Computed properties of IrPd2Te6 (P-31m)

The starting structure is a guess, made by putting other elements into another crystal's structure, and relaxing or resizing it with learned potentials.

Our DFT code relaxed the cell in r2SCAN, with our DFT code's soft PAW datasets, plane waves to 500 eV, Gaussian smearing of 0.1 eV. That geometry also served for the hybrid HSE06 (our DFT code). A copy was also relaxed with PBEsol (our DFT code) and the machine-learned potential MACE-MPA-0.

Computing times, on virtual CPUs of a shared AMD EPYC server
Method | k-points | One run
r2SCAN (our DFT code) | 5×5×6 | 59 s on 1 CPU
r2SCAN (VASP) | 5×5×6 | not given
PBEsol (our DFT code) | 5×5×6 | 36 s on 1 CPU
r2SCAN+SOC (our DFT code) | 5×5×6 | 47 s on 2 CPUs
HSE06 (our DFT code) | 5×5×6 | 45 s on 6 CPUs
HISS (our DFT code) | 5×5×6 | 43 s on 6 CPUs
MACE-MPA-0 | n/a | under 1 s on 1 CPU
One run is the wall time to compute the 9-atom cell from scratch, at fixed geometry with those k-points, plus any analysis of its bands, orbitals and charges, which differs between methods.

HSE06 tends to make a metal's bands too wide and its moments too large, so a GGA is often nearer to measurement. The density of states is a broadened average over interpolated bands, and can be 20% or more from the value at the Fermi level itself.

Property | r2SCAN | HSE06 | PBEsol | MACE-MPA-0
Formation energy (eV/atom) | −0.345 | n/a | −0.343 | −0.356
Volume per atom (Å³) | 25.09 | n/a | 23.89 | 25.78
Bulk modulus (GPa) | n/a | n/a | 68 | 45
Density of states at E_F (states/eV per atom) | 0.36 | 0.27 | 0.40 | n/a
Shear modulus (GPa) | n/a | n/a | 32 | 18
Debye temperature from elasticity (K) | n/a | n/a | 216 | 167

It has no band gap in r2SCAN. It has none in HSE06 or HISS either.

At 0 K, PBEsol finds no imaginary vibration at the zone centre.

The crystal is trigonal (P-31m). Its primitive cell in JSON:
{"lattice_angstrom": [[6.9965, 0.0, 0.0], [-3.4983, 6.0592, 0.0], [0.0, 0.0, 5.3258]], "species": ["Pd", "Pd", "Te", "Te", "Te", "Te", "Te", "Te", "Ir"], "fractional": [[0.3333, 0.6667, 0.0], [0.6667, 0.3333, 0.0], [0.3267, 0.0, 0.2544], [0.6733, 0.0, 0.7456], [0.0, 0.3267, 0.2544], [0.0, 0.6733, 0.7456], [0.6733, 0.6733, 0.2544], [0.3267, 0.3267, 0.7456], [0.0, 0.0, 0.0]]}